Relaxed point defects in BiInCs2S4 (P2/c)

Each is one defect in a periodic cell, named by the atoms that it adds and removes. Nearby atoms may have rearranged, and its site needn't be the most stable one. Unless it was free, the lattice is the bulk crystal's, which may come from another functional.

Cs in place of one S atom (Bi6Cs13In6S23, charge +2, atomic moments summing to 0.6 μB), loosely relaxed in r2SCAN+rVV10:
48
Lattice="1.9885 8.142 -6.6944 8.3448 -8.142 0.0091 -6.3563 -8.142 -6.7035" pbc="T T T"
Bi 3.545 -7.153 -11.784
Cs -0.699 -5.085 -11.718
Cs -0.628 -1.053 -11.712
S -3.689 -1.164 -10.26
S 1.263 -7.285 -10.064
S -3.832 -5.024 -10.089
S 4.458 -4.978 -10.107
S 1.497 -3.185 -9.908
S 1.361 1.28 -9.925
In 2.23 -5.446 -8.815
Bi 2.353 -0.679 -8.611
Cs -1.687 1.069 -8.455
Bi 2.527 -9.325 -8.364
Cs -1.693 -7.187 -8.385
Cs -1.654 -3.063 -8.377
In 2.517 -13.225 -8.339
Cs 6.675 -3.088 -8.299
In 2.545 3.152 -8.257
S 3.655 -6.78 -6.974
S -4.674 -7.043 -6.859
S 3.62 1.094 -6.926
S 3.531 -11.296 -6.783
S 0.545 -5.097 -6.83
S 3.568 5.003 -6.745
S 0.513 -13.178 -6.606
Cs 3.381 -3.249 -6.608
S 0.325 -0.983 -6.587
S 0.432 -9.28 -6.497
S 8.778 -1.13 -6.485
S 0.506 3.145 -6.538
Bi 1.602 -6.968 -5.171
Cs 5.617 -9.129 -5.052
Cs -2.65 -5.031 -5.12
In 1.485 -11.22 -5.008
Cs 5.773 -1.027 -5.018
Bi 1.507 1.022 -4.983
In 1.577 5.02 -4.97
Cs 5.898 -5.237 -4.841
In 0.949 -2.927 -4.644
S 2.679 -1.142 -3.567
S 2.611 -9.251 -3.502
S 2.487 -4.954 -3.438
S 7.852 -3.118 -3.204
S 7.772 -7.082 -3.078
S -0.815 -3.118 -2.948
Cs 4.689 -7.115 -1.659
Cs 4.692 -3.076 -1.63
Bi 0.549 -1.014 -1.563

Cs in place of one S atom (Bi6Cs13In6S23, charge -2, atomic moments summing to 0.6 μB), loosely relaxed in r2SCAN+rVV10:
48
Lattice="1.9885 8.142 -6.6944 8.3448 -8.142 0.0091 -6.3563 -8.142 -6.7035" pbc="T T T"
Cs -0.609 -5.252 -11.887
Bi 3.534 -7.155 -11.846
S 1.256 -2.909 -10.533
S 4.42 -4.896 -10.408
S -3.487 -1.018 -10.311
S -3.672 -4.957 -10.176
S 1.439 0.951 -10.012
S 1.401 -7.017 -9.93
Bi 2.274 -1.09 -8.795
In 2.391 -4.896 -8.633
In 2.58 -13.206 -8.505
Cs -1.548 1.4 -8.53
Bi 2.671 -9.105 -8.426
Cs -1.47 -3.002 -8.423
Cs -1.429 -6.734 -8.192
In 2.976 2.883 -8.197
Cs 5.526 -3.002 -7.953
S -4.773 -7.006 -7.061
S 3.599 -11.28 -6.955
S 3.848 0.78 -6.961
S 3.787 -6.959 -6.941
S 0.515 -13.251 -6.807
S 0.495 -9.21 -6.792
S 0.361 -0.798 -6.778
S 3.769 5.006 -6.744
S 0.706 3.096 -6.539
S 8.85 -1.284 -6.417
S 0.083 -4.725 -5.825
Cs 2.707 -2.925 -5.51
Cs -2.628 -8.947 -5.396
In 1.485 -11.196 -5.321
Cs 5.719 -9.127 -5.273
Bi 1.723 -6.998 -5.067
Cs -3.013 -5.22 -5.087
Bi 1.646 1.042 -5.096
Cs 6.04 -5.247 -5.002
In 1.694 5.05 -5.023
Cs 5.937 -0.973 -4.756
S 2.598 -9.304 -3.807
In -0.085 -3.646 -3.514
S 3.124 -5.508 -3.368
S 7.966 -3.142 -3.284
S -0.428 1.011 -3.275
S 3.041 -0.751 -3.125
S -2.328 -3.066 -2.872
Cs 4.985 -7.682 -1.76
Bi 0.759 -1.164 -1.819
Cs 4.776 -3.172 -1.687

Cs in place of one Bi atom (Bi5Cs13In6S24, charge -2), relaxed in r2SCAN+rVV10:
48
Lattice="1.9885 8.142 -6.6944 8.3448 -8.142 0.0091 -6.3563 -8.142 -6.7035" pbc="T T T"
Cs 3.548 -7.116 -11.695
Cs -0.638 -5.075 -11.717
Cs -0.73 -1.032 -11.698
S -3.868 -5.032 -10.259
S -3.608 -1.409 -10.03
S 4.498 -4.717 -9.941
S 1.384 -3.08 -9.915
S 1.347 1.114 -9.851
S 1.214 -6.958 -9.554
In 2.428 -13.146 -8.393
Bi 2.531 -9.165 -8.355
Cs 6.707 -3.069 -8.413
Bi 2.466 -1.068 -8.368
Cs -1.722 1.008 -8.399
In 2.499 3.096 -8.392
Cs -1.67 -7.312 -8.345
In 2.477 -5.041 -8.35
Cs -1.696 -3.357 -8.27
S -4.612 -6.947 -7.286
S 3.62 1.156 -6.884
S 0.372 -12.874 -6.784
S 3.675 -7.026 -6.83
S 3.556 5.031 -6.835
S 3.52 -11.289 -6.747
S 3.491 -3.113 -6.748
S 0.47 3.105 -6.659
S 8.699 -1.358 -6.642
S 0.299 -1.159 -6.57
S 0.494 -5.022 -6.513
S 0.377 -9.245 -6.407
Cs 5.727 -0.968 -5.064
Bi 1.463 1.07 -5.065
In 1.468 -11.251 -5.012
Cs 5.653 -9.221 -5.021
Bi 1.526 -7.11 -4.983
Cs -2.806 -5.179 -4.992
Cs 5.683 -5.012 -5.044
In 1.474 -3.089 -5.022
In 1.537 5.075 -5.04
S 2.615 -1.121 -3.652
S 2.646 -9.211 -3.493
S 2.559 -4.997 -3.404
S -0.533 -3.196 -3.311
S 7.831 -3.084 -3.291
S 7.628 -7.023 -3.222
Cs 4.637 -2.927 -1.765
Bi 0.478 -1.005 -1.716
Cs 4.705 -7.092 -1.629

Cs in place of one Bi atom (Bi5Cs13In6S24, charge -1, atomic moments summing to 0.7 μB), relaxed in r2SCAN+rVV10:
48
Lattice="1.9885 8.142 -6.6944 8.3448 -8.142 0.0091 -6.3563 -8.142 -6.7035" pbc="T T T"
Cs 3.573 -7.13 -11.696
Cs -0.649 -5.063 -11.725
Cs -0.716 -1.032 -11.712
S -3.867 -5.028 -10.239
S -3.623 -1.449 -10.056
S 4.495 -4.721 -9.952
S 1.389 -3.084 -9.905
S 1.351 1.117 -9.86
S 1.238 -6.961 -9.581
In 2.408 -13.135 -8.405
Cs -1.66 -7.247 -8.366
Cs 6.704 -3.071 -8.402
Bi 2.467 -1.059 -8.366
Cs -1.714 1 -8.401
In 2.501 3.082 -8.391
Bi 2.532 -9.19 -8.339
In 2.487 -5.03 -8.339
Cs -1.675 -3.306 -8.255
S -4.619 -6.944 -7.286
S 3.613 1.155 -6.872
S 0.376 -12.889 -6.756
S 3.51 -11.286 -6.76
S 3.66 -7.032 -6.842
S 3.54 5.018 -6.846
S 3.484 -3.109 -6.746
S 8.696 -1.356 -6.637
S 0.479 3.089 -6.635
S 0.494 -5.026 -6.516
S 0.32 -1.145 -6.539
S 0.385 -9.242 -6.432
Cs 5.719 -0.973 -5.064
Bi 1.472 1.059 -5.05
In 1.516 5.061 -5.061
In 1.464 -11.238 -5.004
Cs 5.647 -9.204 -5.012
Bi 1.525 -7.105 -4.987
Cs -2.799 -5.158 -4.979
Cs 5.678 -5.025 -5.048
In 1.483 -3.083 -5.016
S 2.612 -1.11 -3.626
S 2.627 -9.22 -3.508
S 2.55 -5.003 -3.421
S -0.528 -3.188 -3.305
S 7.826 -3.084 -3.288
S 7.65 -7.016 -3.213
Cs 4.644 -2.934 -1.772
Bi 0.457 -1.045 -1.728
Cs 4.697 -7.101 -1.636

Bi in place of one S atom (Bi7Cs12In6S23, charge -1), loosely relaxed in r2SCAN+rVV10:
48
Lattice="1.9885 8.142 -6.6944 8.3448 -8.142 0.0091 -6.3563 -8.142 -6.7035" pbc="T T T"
Bi 3.512 -7.055 -11.737
Cs -0.715 -5.098 -11.741
Cs -0.692 -0.966 -11.744
S 4.543 -4.988 -10.264
S -3.724 -1.115 -10.25
S -3.841 -5 -10.134
S 1.388 -3.12 -10.053
S 1.246 1.298 -9.931
S 1.373 -6.948 -9.833
Cs 6.875 -3.095 -8.531
In 2.48 -13.196 -8.387
Cs -1.683 -7.092 -8.361
In 2.442 -5.088 -8.418
Cs -1.648 -3.039 -8.409
Bi 2.423 -1.054 -8.406
Cs -1.748 1.09 -8.403
In 2.482 3.038 -8.354
Bi 2.494 -9.193 -8.336
S -4.717 -6.977 -6.886
S 3.57 1.082 -6.877
S 3.482 -11.253 -6.83
S 3.606 -7.147 -6.849
S 3.533 4.967 -6.762
Bi 3.733 -3.146 -6.745
S 0.451 -13.16 -6.635
S 0.352 -5.049 -6.591
S 0.47 3.132 -6.585
S 0.329 -9.286 -6.546
S 8.709 -1.165 -6.471
S 0.256 -1.051 -6.486
Cs -2.7 -4.971 -5.107
In 1.441 -11.207 -5.034
Cs 5.614 -9.203 -5
Bi 1.412 -7.061 -5.009
In 1.456 -3.099 -4.984
Bi 1.485 1.005 -5.01
In 1.495 5.048 -5.008
Cs 5.793 -5.331 -4.903
Cs 5.785 -0.888 -4.859
S 2.573 -9.282 -3.544
S 2.509 -5.112 -3.366
S 2.654 -1.041 -3.448
S 7.806 -3.183 -3.266
S -0.441 -3.105 -3.253
S 7.728 -7.099 -3.056
Cs 4.654 -3.109 -1.729
Cs 4.621 -7.227 -1.62
Bi 0.552 -1.059 -1.635

Bi in place of one Cs atom (Bi7Cs11In6S24, charge +2), loosely relaxed in r2SCAN+rVV10:
48
Lattice="1.9885 8.142 -6.6944 8.3448 -8.142 0.0091 -6.3563 -8.142 -6.7035" pbc="T T T"
Bi 3.459 -7.208 -11.76
Cs -0.698 -5.129 -11.733
Cs -0.587 -1.08 -11.67
S 4.854 -4.962 -10.415
S -3.692 -1.115 -10.28
S -3.847 -5.011 -10.099
S 1.578 -3.331 -9.912
S 1.331 1.187 -9.885
S 1.428 -7.054 -9.802
In 2.37 -13.182 -8.545
Bi 2.528 -9.063 -8.433
Cs -1.589 -3.052 -8.418
Bi 2.501 -1.042 -8.354
Cs -1.633 1.056 -8.37
In 2.48 3.045 -8.356
Cs -1.61 -7.113 -8.329
Cs 6.686 -3.048 -8.311
In 2.272 -5.025 -8.084
S 3.611 -6.904 -6.96
S 3.62 1.072 -6.916
S 3.642 -11.397 -6.775
S -4.616 -6.946 -6.813
S 3.494 -3.117 -6.771
S 3.533 4.965 -6.796
S 0.556 -13.143 -6.622
S 0.501 3.139 -6.569
S 0.426 -9.282 -6.531
S 0.397 -1.126 -6.48
S 8.748 -1.099 -6.468
S 0.336 -4.97 -6.443
Bi -3.577 -5.078 -5.372
In 1.447 -11.169 -5.05
Cs 5.691 -9.151 -5.041
Cs 5.677 -5.073 -5.002
In 1.497 -3.05 -4.971
Cs 5.649 -1.025 -5.016
Bi 1.505 1.039 -5.016
In 1.548 5.024 -5.009
Bi 1.464 -7.068 -4.928
S 2.623 -9.302 -3.567
S 2.638 -1.143 -3.511
S 2.497 -4.991 -3.424
S 7.847 -3.062 -3.266
S -0.566 -3.109 -3.217
S 7.727 -7.05 -3.144
Cs 4.671 -7.132 -1.699
Cs 4.696 -3.093 -1.666
Bi 0.508 -1.202 -1.736

Bi in place of one Cs atom (Bi7Cs11In6S24, charge +1, atomic moments summing to 0.7 μB), relaxed in r2SCAN+rVV10:
48
Lattice="1.9885 8.142 -6.6944 8.3448 -8.142 0.0091 -6.3563 -8.142 -6.7035" pbc="T T T"
Bi 3.426 -7.149 -11.737
Cs -0.687 -5.03 -11.737
Cs -0.63 -1.045 -11.653
S 4.845 -4.922 -10.445
S -3.729 -1.132 -10.258
S -3.833 -5 -10.145
S 1.407 -6.943 -9.878
S 1.6 -3.257 -9.9
S 1.378 1.148 -9.829
In 2.43 -13.154 -8.475
Bi 2.497 -9.176 -8.4
Cs -1.603 -7.089 -8.362
Bi 2.524 -1.054 -8.354
Cs -1.651 1.037 -8.377
Cs -1.674 -3.081 -8.337
Cs 6.685 -3.06 -8.318
In 2.507 3.042 -8.34
In 2.259 -5.066 -8.134
S 3.593 -6.961 -6.954
S 3.528 -11.25 -6.876
S -4.624 -6.873 -6.878
S 3.653 1.107 -6.88
S 3.507 -3.169 -6.769
S 3.527 4.991 -6.803
S 0.508 -13.151 -6.618
S 0.499 3.139 -6.582
S 0.37 -9.266 -6.5
S 0.407 -1.14 -6.495
S 8.738 -1.088 -6.473
S 0.345 -4.984 -6.445
Bi -3.413 -5.325 -5.187
In 1.508 -11.163 -5.096
Cs 5.681 -9.242 -5.057
Cs 5.673 -5.123 -5.016
In 1.508 -3.062 -4.988
Cs 5.657 -1.014 -5.011
Bi 1.509 1.053 -5.016
In 1.534 5.038 -5.015
Bi 1.48 -7.092 -4.936
S 2.654 -9.271 -3.556
S 2.638 -1.14 -3.521
S 2.51 -4.995 -3.426
S 7.815 -3.111 -3.293
S -0.554 -3.123 -3.215
S 7.739 -7.041 -3.143
Cs 4.689 -7.121 -1.692
Cs 4.694 -3.077 -1.672
Bi 0.497 -1.183 -1.743

In in place of one S atom (Bi6Cs12In7S23, charge +1), loosely relaxed in r2SCAN+rVV10:
48
Lattice="1.9885 8.142 -6.6944 8.3448 -8.142 0.0091 -6.3563 -8.142 -6.7035" pbc="T T T"
Bi 3.559 -7.106 -11.921
Cs -0.776 -5.134 -11.861
Cs -0.705 -0.816 -11.89
S 4.625 -4.97 -10.496
S 1.35 -2.927 -10.447
S -3.637 -1.042 -10.317
S -3.841 -4.946 -10.172
S 1.345 -7.047 -10.101
S 1.266 0.99 -9.647
In 2.406 -4.9 -9.317
Cs -1.607 -7.037 -8.467
In 2.546 -13.131 -8.414
Bi 2.609 -9.066 -8.401
Cs -1.523 -3.086 -8.446
Bi 2.363 -1.024 -8.397
Cs 6.577 -3.195 -8.309
Cs -1.819 1.031 -8.233
In 2.479 3.072 -8.213
S -4.677 -6.95 -7.012
S 3.631 -11.168 -6.913
S 3.556 0.969 -6.883
S 0.539 -13.097 -6.729
In 2.698 -4.385 -6.712
S 3.5 5.05 -6.739
S 0.481 -9.132 -6.628
S 8.667 -1.18 -6.521
S 0.458 3.138 -6.524
S 3.685 -6.865 -6.435
S 0.329 -1.134 -6.412
S 0.249 -5.184 -6.338
In 1.576 -11.083 -5.271
Cs -2.676 -5.069 -4.981
Cs 5.62 -1.09 -5.041
Bi 1.443 1.045 -4.975
In 1.536 5.123 -4.986
Cs 5.669 -9.233 -4.901
Bi 1.472 -7.123 -4.862
Cs 5.794 -4.922 -4.764
In 1.524 -2.966 -4.625
S 2.59 -9.378 -3.461
S 2.669 -1.033 -3.39
S 7.9 -2.928 -3.168
S 7.704 -6.991 -3.13
S 2.475 -5.09 -3.145
S -0.551 -3.175 -3.118
Cs 4.668 -7.199 -1.657
Cs 4.677 -2.993 -1.556
Bi 0.475 -1.034 -1.623

In in place of one S atom (Bi6Cs12In7S23, charge +3), loosely relaxed in r2SCAN+rVV10:
48
Lattice="1.9885 8.142 -6.6944 8.3448 -8.142 0.0091 -6.3563 -8.142 -6.7035" pbc="T T T"
Bi 3.5 -7.188 -11.809
Cs -0.659 -5.029 -11.688
Cs -0.639 -1.043 -11.676
S -3.734 -1.178 -10.266
S 4.579 -5.091 -10.211
S 1.236 -7.329 -10.087
S -3.851 -5.044 -10.134
S 1.422 1.263 -9.899
S 1.632 -3.239 -9.811
In 2.444 -5.587 -8.862
Bi 2.698 -0.584 -8.63
Bi 2.503 -9.359 -8.409
Cs -1.681 -3.072 -8.412
Cs -1.609 0.955 -8.378
In 2.472 -13.208 -8.34
Cs -1.659 -7.148 -8.339
Cs 6.464 -3.095 -8.267
In 2.449 3.213 -8.246
S 3.671 -6.961 -7.018
In 2.524 -3.21 -7.045
S 3.666 1.237 -6.962
S -4.707 -7.021 -6.862
S 0.632 -5.083 -6.909
S 3.54 -11.308 -6.787
S 3.501 5.058 -6.733
S 0.488 -13.162 -6.582
S 8.638 -1.141 -6.477
S 0.428 3.138 -6.539
S 0.435 -9.27 -6.434
S 0.538 -1.449 -6.369
Bi 1.6 -6.998 -5.247
Cs 5.729 -9.156 -5.061
Cs -2.593 -5.048 -5.117
Cs 5.535 -1.137 -5.103
In 1.525 -11.276 -5.032
Cs 5.616 -5.04 -4.996
In 1.481 5.048 -4.995
Bi 1.477 1.135 -4.928
In 1.229 -2.762 -4.317
S 2.71 -9.147 -3.592
S 2.412 -4.808 -3.507
S 2.649 -0.977 -3.343
S 7.729 -6.989 -3.158
S 7.813 -3.171 -3.223
S -0.796 -3.107 -2.984
Cs 4.733 -7.034 -1.684
Cs 4.691 -3.057 -1.604
Bi 0.441 -0.947 -1.474

In in place of one S atom (Bi6Cs12In7S23, charge -1), loosely relaxed in r2SCAN+rVV10:
48
Lattice="1.9885 8.142 -6.6944 8.3448 -8.142 0.0091 -6.3563 -8.142 -6.7035" pbc="T T T"
Bi 3.509 -7.097 -11.81
Cs -0.703 -5.032 -11.721
Cs -0.671 -0.888 -11.746
S 4.68 -5.077 -10.408
S -3.733 -1.13 -10.278
S -3.868 -4.982 -10.136
S 1.495 -3.05 -10.094
S 1.343 -7.047 -9.961
S 1.254 1.454 -10.027
In 2.728 -5.374 -8.58
Cs -1.557 -3.024 -8.463
Bi 2.538 -0.976 -8.549
Cs -1.649 1.028 -8.461
In 2.447 -13.201 -8.428
Bi 2.498 -9.235 -8.388
Cs -1.63 -7.02 -8.364
Cs 6.538 -3.169 -8.347
In 2.429 3.036 -8.259
S 3.476 -11.261 -6.892
S 3.726 -7.285 -6.88
S -4.717 -6.959 -6.92
In 2.881 -3.258 -6.855
S 3.571 1.123 -6.812
S 3.471 5.018 -6.727
S 0.461 -13.144 -6.629
S 0.401 -5.013 -6.611
S 0.387 -1.045 -6.607
S 0.369 -9.183 -6.531
S 8.607 -1.214 -6.461
S 0.396 3.103 -6.547
Cs -2.645 -4.874 -5.21
In 1.514 -11.167 -5.065
Bi 1.41 -6.964 -5.064
Cs 5.767 -9.246 -5.036
Cs 5.546 -5.14 -4.992
Cs 5.573 -1.055 -4.977
Bi 1.442 0.997 -5.035
In 1.458 5.037 -4.979
In 1.623 -3.075 -4.449
S 2.728 -9.294 -3.62
S 7.734 -3.183 -3.286
S 2.645 -0.951 -3.258
S 7.629 -7.038 -3.127
S 2.556 -5.15 -3.148
S -0.529 -3.104 -3.101
Cs 4.65 -7.24 -1.576
Cs 4.674 -3.049 -1.584
Bi 0.448 -1.011 -1.549

In in place of one S atom (Bi6Cs12In7S23, charge -3), loosely relaxed in r2SCAN+rVV10:
48
Lattice="1.9885 8.142 -6.6944 8.3448 -8.142 0.0091 -6.3563 -8.142 -6.7035" pbc="T T T"
Cs -0.703 -5.133 -11.759
Cs -0.679 -0.864 -11.756
Bi 3.528 -7.019 -11.743
S 4.613 -4.958 -10.396
S 1.331 -3.08 -10.167
S -3.703 -1.086 -10.245
S -3.826 -4.964 -10.13
S 1.405 -6.919 -9.851
S 1.138 1.44 -9.944
Cs 6.898 -3.137 -8.566
In 2.483 -13.185 -8.407
Cs -1.64 -7.05 -8.402
Cs -1.583 -3.012 -8.426
Bi 2.449 -1.158 -8.363
Cs -1.824 1.173 -8.399
Bi 2.486 -9.162 -8.33
In 2.466 -5.022 -8.341
In 2.473 3.01 -8.336
S 3.467 -11.233 -6.871
S -4.691 -6.923 -6.904
S 3.541 1.056 -6.842
S 0.427 -13.172 -6.67
S 3.611 -7.314 -6.738
In 3.811 -3.145 -6.741
S 3.568 4.969 -6.73
S 0.302 -9.293 -6.601
S 0.253 -5.134 -6.562
S 0.469 3.15 -6.561
S 8.722 -1.192 -6.463
S 0.148 -0.922 -6.513
Cs -2.698 -4.873 -5.172
In 1.415 -11.189 -5.062
In 1.546 -3.131 -5.074
Bi 1.461 0.98 -5.019
In 1.496 5.052 -4.996
Cs 5.625 -9.263 -4.932
Bi 1.335 -7.054 -4.941
Cs 5.721 -5.417 -4.883
Cs 5.774 -0.908 -4.853
S 2.568 -9.329 -3.548
S 2.702 -0.919 -3.368
S 2.553 -5.286 -3.257
S 7.784 -3.217 -3.288
S -0.336 -3.098 -3.225
S 7.712 -7.125 -3.026
Cs 4.621 -3.131 -1.786
Cs 4.605 -7.346 -1.567
Bi 0.593 -1.064 -1.635

In in place of one S atom (Bi6Cs12In7S23, charge +2, atomic moments summing to 0.6 μB), relaxed in r2SCAN+rVV10:
48
Lattice="1.9885 8.142 -6.6944 8.3448 -8.142 0.0091 -6.3563 -8.142 -6.7035" pbc="T T T"
Bi 3.541 -7.131 -11.905
Cs -0.707 -0.887 -11.854
Cs -0.748 -5.108 -11.837
S 4.624 -4.951 -10.441
S 1.399 -2.947 -10.321
S -3.665 -1.058 -10.318
S -3.836 -4.979 -10.156
S 1.316 -7.071 -10.05
S 1.313 0.994 -9.674
In 2.396 -4.972 -9.289
Cs -1.584 -3.043 -8.476
In 2.536 -13.143 -8.4
Bi 2.604 -9.12 -8.4
Cs -1.637 -7.038 -8.413
Bi 2.433 -0.992 -8.401
Cs -1.765 1.031 -8.26
Cs 6.477 -3.137 -8.225
In 2.488 3.082 -8.222
S -4.694 -6.988 -6.981
S 3.62 -11.198 -6.89
S 3.601 1.044 -6.921
S 0.524 -13.1 -6.708
In 3.006 -4.377 -6.657
S 3.514 5.03 -6.75
S 0.456 -9.141 -6.603
S 3.697 -6.924 -6.521
S 8.674 -1.138 -6.508
S 0.468 3.137 -6.524
S 0.345 -1.175 -6.404
S 0.433 -4.906 -6.346
In 1.566 -11.115 -5.257
Cs -2.646 -5.105 -5.03
Cs 5.595 -1.096 -5.045
Bi 1.476 1.049 -4.964
In 1.532 5.095 -5.002
Cs 5.66 -9.233 -4.907
Bi 1.504 -7.123 -4.913
Cs 5.916 -5.008 -4.774
In 1.117 -2.97 -4.65
S 2.585 -9.297 -3.507
S 2.591 -1.157 -3.504
S 2.435 -4.932 -3.356
S 7.904 -2.964 -3.181
S 7.751 -7.025 -3.114
S -0.743 -3.186 -2.987
Cs 4.671 -7.106 -1.702
Cs 4.679 -2.997 -1.61
Bi 0.476 -1.033 -1.594

In in place of one S atom (Bi6Cs12In7S23, charge -2, atomic moments summing to 0.5 μB), loosely relaxed in r2SCAN+rVV10:
48
Lattice="1.9885 8.142 -6.6944 8.3448 -8.142 0.0091 -6.3563 -8.142 -6.7035" pbc="T T T"
Bi 3.517 -7.046 -11.75
Cs -0.678 -0.893 -11.756
Cs -0.695 -5.067 -11.724
S 4.609 -4.999 -10.365
S -3.708 -1.105 -10.254
S -3.842 -4.972 -10.135
S 1.405 -3.04 -10.101
S 1.372 -6.963 -9.864
S 1.204 1.376 -9.946
Cs 6.795 -3.127 -8.503
In 2.472 -13.19 -8.412
Cs -1.661 -7.062 -8.381
In 2.487 -5.134 -8.382
Cs -1.582 -3.034 -8.414
Bi 2.482 -1.029 -8.442
Cs -1.758 1.11 -8.412
Bi 2.501 -9.201 -8.345
In 2.47 3.027 -8.315
S 3.486 -11.255 -6.87
S -4.718 -6.952 -6.908
S 3.651 -7.291 -6.775
In 3.572 -3.12 -6.793
S 3.575 1.11 -6.831
S 3.533 4.997 -6.747
S 0.441 -13.157 -6.646
S 0.336 -9.281 -6.568
S 0.279 -5.128 -6.552
S 0.275 -0.98 -6.565
S 0.453 3.139 -6.563
S 8.685 -1.193 -6.462
In 1.462 -11.198 -5.052
Cs -2.701 -4.92 -5.14
Cs 5.701 -9.26 -4.985
Bi 1.398 -7.072 -4.995
Bi 1.473 0.982 -5.015
In 1.483 5.052 -4.997
Cs 5.683 -5.276 -4.94
In 1.526 -3.208 -4.908
Cs 5.716 -0.943 -4.888
S 2.64 -9.301 -3.582
S 2.669 -0.951 -3.356
S 2.545 -5.232 -3.253
S 7.774 -3.191 -3.275
S -0.41 -3.122 -3.204
S 7.684 -7.076 -3.085
Cs 4.628 -3.103 -1.722
Cs 4.638 -7.28 -1.582
Bi 0.55 -1.041 -1.628

In in place of one Cs atom (Bi6Cs11In7S24, charge +2), relaxed in r2SCAN+rVV10:
48
Lattice="1.9885 8.142 -6.6944 8.3448 -8.142 0.0091 -6.3563 -8.142 -6.7035" pbc="T T T"
Bi 3.444 -7.221 -11.742
Cs -0.687 -5.201 -11.676
Cs -0.571 -1.131 -11.618
S 4.641 -5.094 -10.191
S -3.681 -1.123 -10.241
S -3.822 -5.029 -10.103
S 1.573 -3.331 -9.934
S 1.414 -7.148 -9.705
Cs 6.8 -3.151 -8.509
In 2.482 -13.245 -8.393
Bi 2.526 -9.191 -8.371
Bi 2.572 -1.205 -8.39
In 2.464 -5.093 -8.266
Cs -1.649 -3.114 -8.322
Cs -1.646 1.007 -8.289
In 2.644 3.322 -8.202
Cs -1.648 -7.072 -8.119
S 3.576 1.137 -7.058
S 3.625 -3.028 -6.892
S -4.704 -7.002 -6.793
S 3.515 -6.939 -6.7
S 3.643 5.081 -6.69
S 0.516 -13.17 -6.6
S 3.741 -11.534 -6.596
S 0.565 -4.896 -6.601
S 0.561 3.165 -6.598
S 0.462 -9.352 -6.517
S 0.434 -1.152 -6.482
S 8.761 -1.174 -6.496
In -3.783 -5.322 -5.179
Bi 1.371 -6.993 -5.105
In 1.535 -11.264 -5.018
Cs 5.727 -9.228 -5.009
Cs 5.741 -4.997 -5.019
In 1.511 -3.012 -4.971
Cs 5.706 -0.992 -5.027
Bi 1.55 1.048 -5.044
In 1.574 5.046 -4.961
S -1.759 -6.122 -4.201
S 2.613 -9.299 -3.589
S 2.705 -1.113 -3.544
S 2.44 -5.009 -3.449
S 7.763 -7.038 -3.152
S -0.446 -3.065 -3.179
S 7.892 -3.098 -3.174
Cs 4.683 -7.167 -1.735
Cs 4.705 -3.1 -1.669
Bi 0.552 -1.101 -1.726

In in place of one Cs atom (Bi6Cs11In7S24, charge +3, atomic moments summing to 0.7 μB), relaxed in r2SCAN+rVV10:
48
Lattice="1.9885 8.142 -6.6944 8.3448 -8.142 0.0091 -6.3563 -8.142 -6.7035" pbc="T T T"
Bi 3.425 -7.229 -11.742
Cs -0.68 -5.155 -11.675
Cs -0.538 -0.929 -11.574
S 4.569 -5.095 -10.201
S -3.677 -1.122 -10.23
S -3.835 -5.035 -10.1
S 1.531 -3.283 -9.93
S 1.426 -7.143 -9.75
Cs 6.768 -3.188 -8.463
In 2.455 -13.24 -8.426
Bi 2.526 -9.203 -8.409
Bi 2.576 -1.221 -8.363
In 2.442 -5.094 -8.298
Cs -1.651 -3.149 -8.291
Cs -1.596 1.006 -8.289
Cs -1.642 -7.083 -8.208
In 2.751 3.291 -8.119
S 3.617 1.112 -7
S 3.618 -3.067 -6.892
S -4.677 -7.012 -6.821
S 3.656 -11.485 -6.662
S 3.577 -6.969 -6.75
S 3.675 5.144 -6.662
S 0.512 -13.189 -6.607
S 0.584 -4.975 -6.601
S 0.614 3.148 -6.601
S 0.444 -9.309 -6.524
S 0.453 -1.188 -6.475
S 8.76 -1.197 -6.492
In -3.933 -5.208 -5.233
Bi 1.534 -7.077 -5.113
In 1.456 -11.24 -5.045
Cs 5.744 -9.29 -5.003
Cs 5.758 -5.033 -5
In 1.528 -3.087 -5.002
Cs 5.678 -1.013 -5.014
Bi 1.562 1.025 -5.028
In 1.582 5.034 -4.952
S -1.817 -5.611 -4.162
S 2.631 -9.348 -3.598
S 2.644 -1.168 -3.514
S 2.479 -5.025 -3.425
S -0.473 -3.21 -3.188
S 7.882 -3.098 -3.203
S 7.774 -7.076 -3.13
Cs 4.692 -7.193 -1.719
Cs 4.719 -3.094 -1.651
Bi 0.512 -1.136 -1.707

In in place of one Cs atom (Bi6Cs11In7S24, charge +1, atomic moments summing to 0.6 μB), loosely relaxed in r2SCAN+rVV10:
48
Lattice="1.9885 8.142 -6.6944 8.3448 -8.142 0.0091 -6.3563 -8.142 -6.7035" pbc="T T T"
Bi 3.44 -7.18 -11.754
Cs -0.695 -5.092 -11.702
Cs -0.627 -1 -11.669
S 4.659 -4.993 -10.313
S -3.715 -1.124 -10.262
S -3.842 -5 -10.116
S 1.527 -3.238 -9.903
S 1.388 1.171 -9.877
S 1.394 -7.035 -9.795
In 2.409 -13.19 -8.486
Bi 2.511 -9.094 -8.416
Cs 6.725 -3.117 -8.409
Bi 2.523 -1.028 -8.361
Cs -1.618 1.061 -8.429
In 2.522 3.05 -8.357
Cs -1.641 -7.065 -8.275
Cs -1.65 -3.08 -8.324
In 2.375 -5.033 -8.178
S 3.647 -6.961 -6.954
S 3.653 1.099 -6.893
S 3.565 -11.347 -6.781
S -4.668 -6.947 -6.826
S 3.556 -3.134 -6.789
S 3.542 4.981 -6.789
S 0.502 -13.154 -6.617
S 0.512 3.129 -6.586
S 0.403 -9.265 -6.508
S 0.438 -4.971 -6.491
S 8.733 -1.153 -6.497
S 0.415 -1.12 -6.497
In -3.817 -5.067 -5.348
In 1.438 -11.181 -5.034
Cs 5.719 -9.219 -5.04
Bi 1.505 -7.071 -4.958
Cs 5.702 -5.095 -5.024
In 1.545 -3.058 -4.999
Cs 5.669 -1.024 -5.016
Bi 1.517 1.049 -5.02
In 1.523 5.032 -5.013
S 2.65 -9.302 -3.567
S 2.661 -1.133 -3.521
S 2.548 -4.997 -3.429
S 7.833 -3.092 -3.258
S -0.496 -3.13 -3.229
S 7.734 -7.047 -3.148
Cs 4.688 -7.149 -1.693
Cs 4.701 -3.073 -1.663
Bi 0.521 -1.182 -1.727
